Computed properties of Ba2Al3Si (P-6m2)

This crystal was built from Ba2Ga3Si (P-6m2; itself a constructed crystal) by replacing Ga by Al.

How was it computed?
We optimised the atoms and lattice with plane-wave r2SCAN, keeping the symmetry. For comparison we relaxed it with the hybrid HSE06.

Computing times, on virtual CPUs of a shared AMD EPYC server
Method | k-points | One run
r2SCAN | 11×11×4 | 63 s on 1 CPU
r2SCAN+SOC | 11×11×4 | 92 s on 1 CPU
HSE06 | 9×9×3 | 46 s on 4 CPUs
HISS+SOC | 9×9×3 | 2 min on 12 CPUs
One run is the wall time to compute the 6-atom cell from scratch, at fixed geometry with those k-points, plus any analysis of its bands, orbitals and charges, which differs between methods.

The plasma energy is the unscreened one, from the bands' slopes on the Fermi surface, which was sampled on a fine grid of its own, and not on the k-mesh. It is not the plasmon's energy, which is shifted by transitions between bands. Among metals that have been measured, Drude fits to optical data mostly come within 10% of such values for simple and noble metals. They are up to about 40% lower for transition metals and their compounds, and lower still for strongly correlated ones. The mean over directions is a root mean square, and can be far from the value in any one direction: here the values in the basal plane and along c differ by a factor of up to 3.4. The resistivity is only the part that phonons cause in a perfect, ordered crystal, by the Boltzmann equation with harmonic phonons and no thermal expansion. In tests, half of 74 compounds measured 1.1 to 2 times r2SCAN's value, or 1.2 to 2.1 times PBEsol's, in part from their defects. A quarter measured more, carbides often several times as much, and a few about a third less than was computed. With a mean free path under about 3 nm a real metal's resistivity begins to saturate. That is left out, and may be why PBEsol puts titanium's and vanadium's about 25% high. Vanadium's is 60% high in r2SCAN, which makes its coupling too strong. The mean over directions is the inverse of the mean conductivity, and is near a polycrystal's value. HSE06 tends to make a metal's bands too wide and its moments too large, so a GGA is often nearer to measurement.

Where are the atoms?
The crystal is hexagonal (P-6m2). Its primitive cell in fractional coordinates:
a, b, c = 4.442, 4.442, 10.442 Å; α, β, γ = 90°, 90°, 120°
Si 0.6667 0.3333 0.5
Al 0.3333 0.6667 0
Al 0.3333 0.6667 0.5
Al 0.6667 0.3333 0
Ba 0 0 0.2502
Ba 0 0 0.7498

What is known of its stability?
At 0 K, r2SCAN finds no imaginary vibration in a supercell of 192 atoms.

What does the calculation predict?
Formation energy (eV/atom): r2SCAN gives −0.347, HSE06 gives −0.317
Volume per atom (Å³): r2SCAN gives 29.73, HSE06 gives 29.50
Resistivity from phonons at 300 K (mean over directions), in μΩ cm: r2SCAN gives 86.9
Drude plasma energy (mean over directions), in eV: r2SCAN gives 3.03

It has no band gap in r2SCAN. It has none in HSE06 or HISS+SOC either.